Relaxed structures: Fm-3m LiF(100) on Fm-3m Ar(100)

8 cells of LiF(100) on 5 of Ar(100), with [010] along [01-3]; the film is strained by +3.2% and +3.2% in the plane and −1.7% along its normal. The learned potential PET-MAD placed the film on the substrate, for up to three pairs of terminations. DFT then relaxed up to 6 Å on each side of the interface, with the rest of the substrate held and the rest of the film rigid, and the same atoms of each slab alone.

The interface (35 Ar, 72 F and 72 Li atoms), relaxed in r2SCAN+rVV10:
179
Lattice="3.6603 7.3206 0 -7.3206 3.6603 0 0 0 50.4" pbc="T T F"
Ar -3.716 3.652 7.475
Ar -0.056 3.652 7.475
Ar -3.716 7.312 7.475
Ar -0.056 7.312 7.475
Ar 3.604 7.312 7.475
Ar -1.859 1.823 10.215
Ar -5.52 5.484 10.215
Ar -1.859 5.484 10.215
Ar 1.801 5.484 10.215
Ar -1.859 9.144 10.215
Ar 0 0 12.942
Ar -3.66 3.66 12.942
Ar 0 3.66 12.942
Ar -3.66 7.321 12.942
Ar 0 7.321 12.942
Ar -1.83 1.83 15.531
Ar -5.49 5.49 15.531
Ar -1.83 5.49 15.531
Ar 1.83 5.49 15.531
Ar -1.83 9.151 15.531
Ar 0 0 18.119
Ar -3.66 3.66 18.119
Ar 0 3.66 18.119
Ar -3.66 7.321 18.119
Ar 0 7.321 18.119
Ar -1.776 1.887 20.843
Ar -1.779 5.551 20.843
Ar -5.43 5.549 20.852
Ar 1.881 5.549 20.852
Ar -1.783 9.216 20.855
Ar -3.542 3.764 23.636
Ar 0.108 3.768 23.624
Ar 0.078 7.428 23.625
Ar -7.22 3.774 23.656
Ar -3.577 7.421 23.662
F 0.125 0.488 27.223
F -3.535 2.317 27.22
F -0.789 3.231 27.219
F 1.955 4.147 27.22
F -4.45 5.062 27.219
F -1.705 5.978 27.219
F 1.041 6.892 27.22
F -2.62 8.724 27.219
Li -1.704 1.403 27.282
Li 1.04 2.318 27.28
Li -5.366 3.233 27.28
Li -2.62 4.146 27.278
Li 0.126 5.063 27.281
Li 2.87 5.978 27.281
Li -3.535 6.893 27.277
Li -0.79 7.809 27.278
Li 0.125 0.488 29.189
F -1.705 1.403 29.202
Li -3.536 2.317 29.188
F 1.041 2.318 29.201
F -5.365 3.233 29.201
Li -0.79 3.233 29.189
F -2.62 4.148 29.2
Li 1.956 4.147 29.188
Li -4.45 5.063 29.188
F 0.125 5.063 29.201
Li -1.706 5.978 29.188
F 2.87 5.978 29.201
F -3.535 6.893 29.2
Li 1.04 6.893 29.189
F -0.79 7.808 29.2
Li -2.62 8.723 29.188
F 0.125 0.488 31.151
Li -1.706 1.403 31.154
F -3.535 2.318 31.151
Li 1.04 2.318 31.154
Li -5.365 3.233 31.154
F -0.79 3.233 31.151
Li -2.62 4.148 31.154
F 1.955 4.148 31.151
F -4.45 5.063 31.15
Li 0.125 5.063 31.154
F -1.705 5.978 31.15
Li 2.87 5.978 31.154
Li -3.535 6.893 31.154
F 1.04 6.893 31.151
Li -0.79 7.808 31.154
F -2.62 8.723 31.15
Li 0.125 0.488 33.105
F -1.705 1.403 33.105
Li -3.535 2.318 33.105
F 1.04 2.318 33.105
F -5.365 3.233 33.105
Li -0.79 3.233 33.105
F -2.62 4.148 33.105
Li 1.955 4.148 33.105
Li -4.45 5.063 33.105
F 0.125 5.063 33.105
Li -1.705 5.978 33.105
F 2.87 5.978 33.105
F -3.535 6.893 33.105
Li 1.04 6.893 33.105
F -0.79 7.808 33.105
Li -2.62 8.723 33.105
F 0.125 0.488 35.054
Li -1.705 1.403 35.054
F -3.535 2.318 35.054
Li 1.04 2.318 35.054
Li -5.365 3.233 35.054
F -0.79 3.233 35.054
Li -2.62 4.148 35.054
F 1.955 4.148 35.054
F -4.45 5.063 35.054
Li 0.125 5.063 35.054
F -1.705 5.978 35.054
Li 2.87 5.978 35.054
Li -3.535 6.893 35.054
F 1.04 6.893 35.054
Li -0.79 7.808 35.054
F -2.62 8.723 35.054
Li 0.125 0.488 37.003
F -1.705 1.403 37.003
Li -3.535 2.318 37.003
F 1.04 2.318 37.003
F -5.365 3.233 37.003
Li -0.79 3.233 37.003
F -2.62 4.148 37.003
Li 1.955 4.148 37.003
Li -4.45 5.063 37.003
F 0.125 5.063 37.003
Li -1.705 5.978 37.003
F 2.87 5.978 37.003
F -3.535 6.893 37.003
Li 1.04 6.893 37.003
F -0.79 7.808 37.003
Li -2.62 8.723 37.003
F 0.125 0.488 38.952
Li -1.705 1.403 38.952
F -3.535 2.318 38.952
Li 1.04 2.318 38.952
Li -5.365 3.233 38.952
F -0.79 3.233 38.952
Li -2.62 4.148 38.952
F 1.955 4.148 38.952
F -4.45 5.063 38.952
Li 0.125 5.063 38.952
F -1.705 5.978 38.952
Li 2.87 5.978 38.952
Li -3.535 6.893 38.952
F 1.04 6.893 38.952
Li -0.79 7.808 38.952
F -2.62 8.723 38.952
Li 0.136 0.494 40.915
F -1.706 1.401 40.904
Li -3.524 2.324 40.915
F 1.04 2.316 40.904
F -5.366 3.231 40.904
Li -0.779 3.239 40.915
F -2.621 4.146 40.904
Li 1.966 4.154 40.915
Li -4.439 5.069 40.915
F 0.125 5.061 40.904
Li -1.694 5.984 40.915
F 2.87 5.977 40.904
F -3.536 6.892 40.904
Li 1.051 6.899 40.915
F -0.791 7.807 40.904
Li -2.609 8.729 40.915
Li -1.703 1.402 42.819
Li 1.042 2.317 42.819
Li -5.364 3.232 42.819
Li -2.618 4.148 42.819
Li 0.127 5.063 42.819
Li 2.872 5.978 42.819
Li -3.534 6.893 42.819
Li -0.788 7.808 42.819
F 0.128 0.487 42.897
F -3.533 2.318 42.897
F -0.787 3.233 42.897
F 1.958 4.148 42.897
F -4.448 5.063 42.897
F -1.702 5.978 42.897
F 1.043 6.893 42.897
F -2.618 8.723 42.897

The strained slab of Fm-3m LiF(100) alone (72 F and 72 Li atoms), relaxed in r2SCAN+rVV10:
144
Lattice="3.6603 7.3206 0 -7.3206 3.6603 0 0 0 28.8" pbc="T T F"
F 0.128 0.491 6.571
Li -1.71 1.402 6.63
F -3.533 2.32 6.571
Li 1.041 2.316 6.631
Li -5.365 3.236 6.631
F -0.789 3.238 6.571
Li -2.616 4.147 6.63
F 1.957 4.152 6.572
F -4.449 5.066 6.571
Li 0.128 5.062 6.631
F -1.703 5.983 6.571
Li 2.871 5.978 6.631
Li -3.534 6.894 6.631
F 1.043 6.897 6.572
Li -0.793 7.808 6.631
F -2.619 8.726 6.572
Li 0.123 0.491 8.536
F -1.703 1.406 8.549
Li -3.538 2.319 8.536
F 1.042 2.321 8.548
F -5.363 3.236 8.549
Li -0.791 3.236 8.535
Li 1.954 4.149 8.536
F -2.618 4.152 8.549
Li -4.45 5.064 8.536
F 0.127 5.066 8.549
Li -1.705 5.98 8.536
F 2.873 5.982 8.549
F -3.534 6.897 8.549
Li 1.039 6.895 8.535
F -0.788 7.811 8.549
Li -2.622 8.726 8.536
F 0.127 0.492 10.499
Li -1.708 1.405 10.5
F -3.533 2.322 10.499
Li 1.037 2.319 10.5
Li -5.367 3.236 10.5
F -0.789 3.237 10.499
Li -2.619 4.149 10.499
F 1.956 4.152 10.499
F -4.449 5.067 10.499
Li 0.125 5.065 10.5
F -1.704 5.982 10.499
Li 2.87 5.98 10.499
Li -3.537 6.893 10.501
F 1.041 6.897 10.499
Li -0.792 7.809 10.501
F -2.619 8.727 10.499
Li 0.125 0.492 12.453
F -1.705 1.407 12.453
Li -3.535 2.322 12.453
F 1.04 2.322 12.453
F -5.365 3.237 12.453
Li -0.79 3.237 12.453
F -2.62 4.152 12.453
Li 1.956 4.152 12.453
Li -4.45 5.067 12.453
F 0.125 5.067 12.453
Li -1.705 5.982 12.453
F 2.871 5.982 12.453
F -3.535 6.897 12.453
Li 1.04 6.897 12.453
F -0.79 7.812 12.453
Li -2.62 8.728 12.453
F 0.125 0.492 14.402
Li -1.705 1.407 14.402
F -3.535 2.322 14.402
Li 1.04 2.322 14.402
Li -5.365 3.237 14.402
F -0.79 3.237 14.402
Li -2.62 4.152 14.402
F 1.956 4.152 14.402
F -4.45 5.067 14.402
Li 0.125 5.067 14.402
F -1.705 5.982 14.402
Li 2.871 5.982 14.402
Li -3.535 6.897 14.402
F 1.04 6.897 14.402
Li -0.79 7.812 14.402
F -2.62 8.728 14.402
Li 0.125 0.492 16.351
F -1.705 1.407 16.351
Li -3.535 2.322 16.351
F 1.04 2.322 16.351
F -5.365 3.237 16.351
Li -0.79 3.237 16.351
F -2.62 4.152 16.351
Li 1.956 4.152 16.351
Li -4.45 5.067 16.351
F 0.125 5.067 16.351
Li -1.705 5.982 16.351
F 2.871 5.982 16.351
F -3.535 6.897 16.351
Li 1.04 6.897 16.351
F -0.79 7.812 16.351
Li -2.62 8.728 16.351
F 0.125 0.492 18.3
Li -1.705 1.407 18.3
F -3.535 2.322 18.3
Li 1.04 2.322 18.3
Li -5.365 3.237 18.3
F -0.79 3.237 18.3
Li -2.62 4.152 18.3
F 1.956 4.152 18.3
F -4.45 5.067 18.3
Li 0.125 5.067 18.3
F -1.705 5.982 18.3
Li 2.871 5.982 18.3
Li -3.535 6.897 18.3
F 1.04 6.897 18.3
Li -0.79 7.812 18.3
F -2.62 8.728 18.3
Li 0.136 0.498 20.263
F -1.705 1.405 20.252
Li -3.524 2.328 20.263
F 1.04 2.32 20.252
F -5.366 3.236 20.252
Li -0.779 3.243 20.263
F -2.62 4.151 20.252
Li 1.966 4.158 20.263
Li -4.439 5.073 20.263
F 0.125 5.066 20.252
Li -1.694 5.988 20.263
F 2.87 5.981 20.252
F -3.535 6.896 20.252
Li 1.051 6.904 20.263
F -0.79 7.811 20.252
Li -2.609 8.734 20.263
F 0.128 0.492 22.246
Li -1.703 1.407 22.168
F -3.532 2.322 22.246
Li 1.042 2.322 22.168
Li -5.363 3.237 22.168
F -0.787 3.237 22.246
Li -2.618 4.152 22.168
F 1.958 4.152 22.246
F -4.447 5.067 22.246
Li 0.127 5.067 22.168
F -1.702 5.982 22.246
Li 2.873 5.982 22.168
Li -3.533 6.897 22.168
F 1.043 6.897 22.246
Li -0.788 7.812 22.168
F -2.617 8.727 22.246
